Relaxed surfaces of SrBiSbO6 (P312)

Miller indices refer to the conventional cell with roughly a = 5.4 Å, c = 5.3 Å. A slab's termination, or an adsorbate's site, needn't be the most stable one. Unless it was free, the lattice is the bulk crystal's, which may come from another functional.

A (0001) slab (6 Bi, 36 O, 6 Sb and 6 Sr atoms), relaxed in r2SCAN+rVV10:
54
Lattice="5.4242 0 0 0 9.3949 0 0 0 31.3585" pbc="T T F"
Sr 0.073 9.359 8.163
O 1.673 2.719 9.082
O 2.161 0.033 9.163
O 4.34 1.704 9.184
O 4.751 4.798 9.21
O 1.551 6.613 9.164
O 4.436 7.618 9.265
Sb 2.707 1.582 10.327
Bi 0.021 3.174 10.263
Sb 0.004 6.249 10.351
Bi 2.692 7.791 10.422
O 1.052 1.718 11.438
O 3.679 2.918 11.419
O 3.38 0.08 11.478
O 0.753 4.768 11.457
O 3.796 6.394 11.514
O 0.912 7.624 11.525
Sr 5.415 0.051 13.026
Sr 2.723 4.647 13.013
O 2.028 0.068 14.543
O 4.32 1.745 14.547
O 1.728 2.891 14.549
O 4.742 4.771 14.549
O 1.666 6.4 14.544
O 4.499 7.62 14.543
Sb 2.691 1.567 15.691
Bi 5.406 3.133 15.696
Sb 0.021 6.265 15.667
Bi 2.731 7.83 15.662
O 3.394 0.074 16.809
O 1.046 1.703 16.814
O 3.637 2.923 16.815
O 0.684 4.766 16.816
O 3.816 6.443 16.811
O 0.984 7.589 16.809
Sr 2.721 4.748 18.333
Sr 5.413 9.345 18.345
O 4.34 1.696 19.845
O 1.8 2.927 19.834
O 1.959 0.07 19.901
O 4.756 4.778 19.881
O 1.66 6.415 19.921
O 4.457 7.616 19.939
Bi 0.02 3.093 20.936
Sb 2.708 1.551 21.007
Sb 0.005 6.28 21.031
Bi 2.691 7.871 21.096
O 3.385 0.1 22.149
O 3.7 2.92 22.094
O 1.162 1.915 22.194
O 0.551 4.731 22.195
O 3.796 6.402 22.175
O 1.039 7.417 22.277
Sr 2.639 4.662 23.195

A (10-11) slab (3 Bi, 18 O, 3 Sb and 3 Sr atoms), relaxed in r2SCAN+rVV10 with the first 9 atoms held:
27
Lattice="5.4242 0 0 2.7121 7.0967 0 0 0 24.8304" pbc="T T F"
O 4.471 3.947 11.221
O 3.397 6.876 11.326
Bi 2.712 4.945 11.802
O 1.638 3.162 12.11
Sr 2.712 0.878 12.389
O 6.377 5.645 12.72
Sb 5.424 3.908 12.976
O 4.739 2.069 13.348
O 3.786 4.86 13.609
O 3.288 2.892 7.812
O 7.093 7.02 7.754
Bi 2.764 1.093 8.399
O 4.376 6.369 8.556
Sr 5.322 4.002 8.883
O 0.882 1.696 9.172
Sb 2.7 7.019 9.442
O 2.052 5.154 9.818
O 3.801 0.872 10.176
O 1.681 0.783 14.607
O 6.096 3.779 14.859
Bi 5.401 1.841 15.347
O 7.091 7.092 15.605
Sr 2.845 4.872 15.928
Sb 2.619 0.621 16.307
O 3.606 2.393 16.299
O 4.81 6.056 16.956
O 1.135 1.725 17.054

A (2-1-12) slab (6 Bi, 36 O, 6 Sb and 6 Sr atoms), relaxed in r2SCAN+rVV10:
54
Lattice="7.5973 0 0 0 9.3949 0 0 0 26.1167" pbc="T T F"
O 0.024 3.598 7.533
O 4.435 3.709 7.86
O 1.145 8.05 7.893
Bi 5.548 6.379 8.302
O 0.665 6.937 8.313
Sr 2.045 4.511 8.496
Sb 6.13 3.322 8.59
O 3.552 6.315 8.947
O 2.698 8.993 8.91
O 6.019 1.721 9.55
O 6.148 4.906 9.736
O 5.466 7.909 9.709
Bi 3.571 1.513 9.838
Sr 7.573 9.3 10.192
O 1.479 1.961 10.35
Sb 3.517 7.785 10.271
O 1.596 7.564 10.776
O 1.43 4.694 10.857
O 3.84 0.021 11.322
O 3.661 2.987 11.485
O 3.787 6.577 11.838
Sb 1.744 3.074 11.962
O 7.355 2.965 12.33
Sr 5.415 4.655 12.287
Bi 1.721 6.192 12.3
O 6.984 9.164 12.7
O 7.264 6.32 12.802
O 1.825 1.623 13.315
O 2.106 4.467 13.417
Bi 7.369 1.495 13.817
O 1.735 7.662 13.786
Sr 3.674 9.353 13.83
Sb 7.346 7.771 14.155
O 5.303 1.88 14.279
O 5.429 7.684 14.632
O 5.25 4.718 14.794
O 7.493 2.867 15.34
O 0.063 9.392 15.259
Sb 5.573 3.087 15.846
O 0.013 6.659 15.767
Sr 1.517 4.603 15.925
Bi 5.519 6.211 16.279
O 2.942 0.208 16.381
O 3.623 3.211 16.408
O 3.071 6.418 16.567
O 5.538 1.618 17.169
O 6.391 4.295 17.207
Sb 2.959 8.019 17.527
Sr 7.045 9.209 17.621
Bi 3.542 1.681 17.815
O 0.828 2.239 17.804
O 0.347 3.353 18.224
O 4.654 8.406 18.257
O 1.468 8.295 18.584

A (0001) slab (8 Bi, 48 O, 8 Sb and 8 Sr atoms), relaxed in r2SCAN+rVV10 with the first 22 atoms held:
72
Lattice="5.4242 0 0 0 9.3949 0 0 0 36.678" pbc="T T F"
Sb 2.712 1.566 15.679
Bi 0 3.132 15.679
Sb 0 6.263 15.679
Bi 2.712 7.829 15.679
O 3.397 0.07 16.812
O 1.074 1.721 16.812
O 3.665 2.907 16.812
O 0.685 4.767 16.812
O 3.786 6.418 16.812
O 0.953 7.604 16.812
Sr 0 0 18.339
Sr 2.712 4.697 18.339
O 2.027 0.07 19.866
O 4.35 1.721 19.866
O 1.759 2.907 19.866
O 4.739 4.767 19.866
O 1.638 6.418 19.866
O 4.471 7.604 19.866
Sb 2.712 1.566 20.999
Bi 0 3.132 20.999
Sb 0 6.263 20.999
Bi 2.712 7.829 20.999
Sr 0.072 9.368 8.162
O 1.666 2.715 9.087
O 2.16 0.033 9.163
O 4.333 1.704 9.19
O 4.751 4.794 9.209
O 1.555 6.611 9.157
O 4.44 7.618 9.258
Sb 2.701 1.582 10.334
Bi 0.015 3.171 10.27
Sb 0.008 6.247 10.343
Bi 2.696 7.791 10.414
O 1.044 1.709 11.441
O 3.67 2.922 11.423
O 3.379 0.078 11.478
O 0.752 4.767 11.456
O 3.802 6.398 11.508
O 0.919 7.616 11.52
Sr 5.415 0.024 13.025
Sr 2.721 4.671 13.013
O 2.029 0.071 14.545
O 4.344 1.731 14.542
O 1.754 2.899 14.543
O 4.742 4.766 14.546
O 4.474 7.61 14.55
O 1.643 6.412 14.55
O 3.394 0.069 22.132
O 1.069 1.714 22.128
O 3.663 2.913 22.128
O 0.683 4.768 22.133
O 3.792 6.428 22.136
O 0.958 7.597 22.135
Sr 2.721 4.721 23.653
Sr 5.415 9.369 23.665
O 1.96 0.069 25.222
O 4.334 1.701 25.17
O 1.793 2.919 25.158
O 4.758 4.775 25.2
O 1.668 6.407 25.237
O 4.466 7.62 25.255
Sb 2.704 1.549 26.335
Bi 0.016 3.093 26.264
Sb 0.011 6.279 26.344
Bi 2.697 7.868 26.408
O 3.696 2.92 27.42
O 3.385 0.096 27.469
O 1.157 1.914 27.521
O 0.552 4.731 27.515
O 3.803 6.402 27.488
O 1.046 7.413 27.591
Sr 2.64 4.67 28.516
